Relaxed point defects in SbAs2Se8W4 (P-1)

Each is one defect in a periodic cell, named by the atoms that it adds and removes. Nearby atoms may have rearranged, and its site needn't be the most stable one. Unless it was free, the lattice is the bulk crystal's, which may come from another functional.

Se in place of one As atom (As11Sb6Se49W24, charge -1), relaxed in r2SCAN+rVV10:
90
Lattice="9.8619 -5.704 -0.3543 9.8617 5.7013 -0.427 5.2601 -1.0778 18.2054" pbc="T T T"
Sb 15.249 0.056 0.24
As 11.964 -2.12 0.299
Sb 8.513 -0.084 0.345
As 12.024 2.043 0.275
As 8.712 3.748 0.28
As 5.519 2.069 0.548
As 5.522 -2.05 0.638
Sb 1.831 0.096 0.786
Se 16.435 -1.069 3.604
Se 14.781 1.795 3.646
Se 13.144 -1.055 3.733
Se 11.496 -3.906 3.824
Se 11.487 1.788 3.796
Se 9.861 4.645 3.824
Se 8.211 -3.909 3.934
Se 9.861 -1.063 3.866
Se 8.21 1.794 3.906
Se 6.574 -1.049 3.996
Se 3.285 -1.064 4.125
Se 4.913 1.789 4.051
W 18.141 -0.1 5.195
W 16.493 -2.956 5.286
W 14.856 -0.099 5.327
W 13.205 -2.947 5.419
W 13.204 2.749 5.38
W 11.567 -5.801 5.498
W 9.917 -2.951 5.548
W 11.565 -0.102 5.468
W 9.915 2.756 5.513
W 8.282 -0.096 5.592
W 6.633 -2.947 5.666
W 4.991 -0.101 5.727
Se 19.849 -1.034 6.809
Se 16.564 -1.04 6.936
Se 14.914 -3.891 7.027
Se 14.92 1.814 6.982
Se 13.281 -1.035 7.072
Se 11.626 1.814 7.121
Se 11.629 -3.89 7.156
Se 9.987 -1.04 7.204
Se 8.34 1.814 7.25
Se 8.337 -3.891 7.279
Se 6.703 -1.039 7.33
Se 3.412 -1.041 7.462
Se 21.636 -0.044 10.003
Se 18.349 -0.052 10.13
Se 16.707 -2.9 10.217
Se 16.712 2.806 10.167
Se 13.426 -2.896 10.343
Se 15.064 -0.046 10.255
Se 13.417 2.807 10.307
Se 11.773 -0.043 10.387
Se 10.135 2.807 10.438
Se 10.133 -2.897 10.468
Se 8.49 -0.039 10.514
Se 5.197 -0.046 10.651
W 20.058 -0.987 11.74
W 18.419 1.863 11.779
W 16.77 -0.987 11.869
W 15.135 1.868 11.904
W 15.131 -3.841 11.956
W 13.484 -0.98 11.992
W 11.843 1.865 12.047
W 13.483 4.718 11.966
W 11.844 -3.826 12.08
W 10.194 -0.985 12.123
W 6.914 -0.982 12.249
W 8.557 1.868 12.176
Se 21.763 -0.012 13.331
Se 20.13 -2.878 13.422
Se 18.477 -0.028 13.467
Se 16.847 2.829 13.502
Se 15.198 -5.739 13.63
Se 16.84 -2.878 13.554
Se 15.189 -0.016 13.589
Se 13.562 2.819 13.64
Se 13.558 -2.868 13.677
Se 11.901 -0.032 13.723
Se 10.26 -2.875 13.808
Se 8.618 -0.024 13.853
Sb 22.457 -1.457 16.455
As 16.547 -4.828 16.823
As 12.299 -2.71 16.95
Se 13.876 -4.742 17.063
As 19.292 -3.051 17.145
Sb 16.238 -1.11 17.078
As 19.323 0.987 17.056
As 16.04 2.621 17.11
As 12.739 0.945 17.201
Sb 9.575 -1.135 17.534

As in place of one Se atom (As29Sb14Se111W56, charge -1), relaxed in r2SCAN+rVV10:
210
Lattice="-16.4362 -5.7004 0.6874 -13.1493 11.4072 0.4481 -5.2601 1.0778 -18.2054" pbc="T T T"
As -9.573 4.746 -17.287
As -12.851 -0.955 -17.154
Sb -9.738 1.092 -17.246
As -12.796 3.08 -17.237
Sb -13.021 6.799 -17.154
As -16.084 -2.621 -17.073
As -16.137 4.748 -17.057
As -16.085 8.782 -17.145
Sb -16.307 1.096 -16.99
As -19.428 10.449 -16.965
As -19.361 3.092 -16.947
Sb -19.6 6.8 -16.897
As -22.659 8.788 -16.884
As -22.652 -2.639 -16.763
As -19.414 -0.964 -16.848
As -22.714 4.749 -16.785
As -25.943 3.089 -16.703
Sb -22.895 1.117 -16.62
Sb -26.177 6.798 -16.635
As -29.29 4.752 -16.534
Sb -32.746 6.792 -16.367
Se -6.947 2.895 -13.917
Se -8.578 0.031 -13.841
Se -10.235 2.889 -13.8
Se -11.869 0.041 -13.715
Se -13.531 2.883 -13.662
Se -11.863 5.728 -13.747
Se -13.518 8.592 -13.705
Se -15.158 0.024 -13.581
Se -15.156 5.744 -13.62
Se -16.815 8.59 -13.567
Se -16.813 -2.82 -13.496
Se -16.813 2.888 -13.536
Se -18.444 5.729 -13.486
Se -18.442 11.455 -13.523
Se -20.102 -2.8 -13.368
As -21.729 0.024 -13.366
Se -18.456 0.043 -13.448
Se -20.109 2.874 -13.396
Se -21.728 5.748 -13.36
Se -20.095 8.598 -13.445
Se -23.375 2.881 -13.273
Se -23.388 8.59 -13.307
Se -25.002 0.043 -13.189
Se -25.011 5.728 -13.226
Se -26.668 8.593 -13.185
Se -26.671 2.883 -13.137
Se -28.3 5.744 -13.098
Se -31.589 5.735 -12.964
W -6.876 0.997 -12.243
W -8.53 3.847 -12.199
W -10.162 0.998 -12.12
W -11.814 3.841 -12.07
W -11.811 -1.851 -12.035
W -13.452 0.993 -11.987
W -13.446 6.699 -12.027
W -15.096 9.547 -11.975
W -15.096 -1.862 -11.903
W -16.734 0.996 -11.857
W -15.101 3.851 -11.941
W -16.738 6.7 -11.892
W -18.379 -1.854 -11.774
W -18.388 3.845 -11.806
W -20.021 6.706 -11.766
W -18.385 9.559 -11.846
W -20.018 -4.702 -11.69
W -20.038 0.987 -11.722
W -21.672 3.861 -11.678
W -21.673 9.551 -11.715
W -21.673 -1.842 -11.639
W -23.292 0.991 -11.598
W -23.309 6.702 -11.631
W -26.597 0.995 -11.462
W -24.958 3.845 -11.544
W -26.591 6.702 -11.506
W -28.244 3.851 -11.419
W -29.882 6.7 -11.371
Se -5.162 0.062 -10.641
Se -6.822 2.908 -10.591
Se -8.455 0.056 -10.51
Se -10.103 2.906 -10.463
Se -11.739 0.059 -10.382
Se -11.741 5.753 -10.417
Se -13.385 8.609 -10.371
Se -13.385 -2.796 -10.298
Se -15.028 0.051 -10.251
Se -13.394 2.905 -10.334
Se -15.026 5.762 -10.289
Se -16.675 -2.797 -10.165
Se -16.676 2.907 -10.204
Se -18.316 5.759 -10.157
Se -16.677 8.612 -10.24
Se -18.311 0.054 -10.12
Se -19.969 2.911 -10.071
Se -19.961 8.616 -10.11
Se -19.954 -2.792 -10.036
Se -21.601 0.054 -9.979
Se -21.598 5.768 -10.025
Se -23.251 8.614 -9.978
Se -24.886 0.056 -9.859
Se -23.243 2.912 -9.942
Se -24.886 5.758 -9.895
Se -26.537 2.906 -9.81
Se -28.17 5.763 -9.767
Se -31.461 5.759 -9.635
Se -3.388 1.029 -7.444
Se -6.678 1.024 -7.314
Se -8.314 3.879 -7.269
Se -9.963 1.029 -7.184
Se -9.965 6.727 -7.221
Se -11.602 -1.824 -7.101
Se -13.254 1.025 -7.053
Se -11.605 3.878 -7.137
Se -13.25 6.732 -7.09
Se -14.893 -1.824 -6.968
Se -14.889 3.879 -7.007
Se -16.541 6.727 -6.96
Se -14.892 9.582 -7.043
Se -16.538 1.029 -6.922
Se -18.179 3.878 -6.876
Se -18.176 9.583 -6.914
Se -18.175 -1.822 -6.84
Se -19.827 1.025 -6.792
Se -19.825 6.733 -6.83
Se -21.467 9.583 -6.783
Se -21.466 -1.822 -6.71
Se -23.111 1.031 -6.664
Se -21.463 3.88 -6.747
Se -23.115 6.729 -6.699
Se -24.753 3.88 -6.617
Se -26.4 6.735 -6.568
Se -28.038 3.882 -6.487
Se -29.69 6.731 -6.437
W -4.967 0.087 -5.709
W -6.605 2.935 -5.66
W -8.257 0.085 -5.575
W -8.254 5.79 -5.615
W -9.893 2.942 -5.532
W -11.544 5.788 -5.481
W -13.181 -2.761 -5.363
W -11.541 0.088 -5.447
W -13.18 2.935 -5.399
W -14.829 5.791 -5.354
W -13.181 8.645 -5.437
W -14.832 11.491 -5.386
W -14.832 0.086 -5.313
W -16.468 2.941 -5.269
W -16.467 8.638 -5.306
W -16.468 -2.766 -5.23
W -18.116 0.089 -5.185
W -18.119 5.788 -5.22
W -19.755 8.645 -5.177
W -19.755 -2.76 -5.103
W -21.406 0.087 -5.053
W -19.755 2.936 -5.138
W -21.403 5.792 -5.094
W -23.042 2.943 -5.01
W -24.694 5.79 -4.96
W -23.042 8.64 -5.045
W -26.329 2.937 -4.879
W -27.978 5.793 -4.832
Se -3.261 1.054 -4.113
Se -6.548 1.042 -3.981
Se -8.183 -1.807 -3.895
Se -9.835 1.055 -3.853
Se -8.178 3.902 -3.94
Se -9.835 6.745 -3.888
Se -11.465 -1.8 -3.772
Se -11.47 3.897 -3.802
Se -13.123 6.758 -3.759
Se -13.123 1.043 -3.72
Se -14.753 3.902 -3.678
Se -14.758 9.599 -3.707
Se -16.41 -4.659 -3.552
Se -14.758 -1.805 -3.632
Se -16.409 1.055 -3.589
Se -16.41 6.746 -3.628
Se -18.039 9.605 -3.586
Se -18.041 -1.801 -3.508
Se -19.698 1.044 -3.459
Se -18.045 3.897 -3.54
Se -19.698 6.759 -3.498
Se -21.333 -1.805 -3.374
Se -21.327 3.903 -3.418
Se -22.985 6.747 -3.367
Se -22.984 1.056 -3.331
Se -24.619 3.898 -3.281
Se -27.901 3.904 -3.158
Se -26.272 6.76 -3.237
Sb -2.077 -0.021 -0.653
As -5.53 2.015 -0.511
Sb -8.652 -0.027 -0.406
As -12.117 2.011 -0.252
As -8.87 3.691 -0.33
Sb -11.943 5.673 -0.309
As -12.17 -2.01 -0.156
As -15.401 7.715 -0.167
As -12.162 9.392 -0.239
As -15.402 -3.684 -0.058
Sb -15.253 -0.032 -0.063
As -15.447 3.683 -0.057
As -18.681 2.004 0.023
Sb -18.515 5.672 -0.041
As -18.735 9.394 0.02
Sb -21.791 -0.026 0.134
As -21.972 7.716 0.094
As -18.711 -1.996 0.172
As -22.023 3.688 0.194
Sb -25.094 5.676 0.212
As -25.259 2.015 0.264
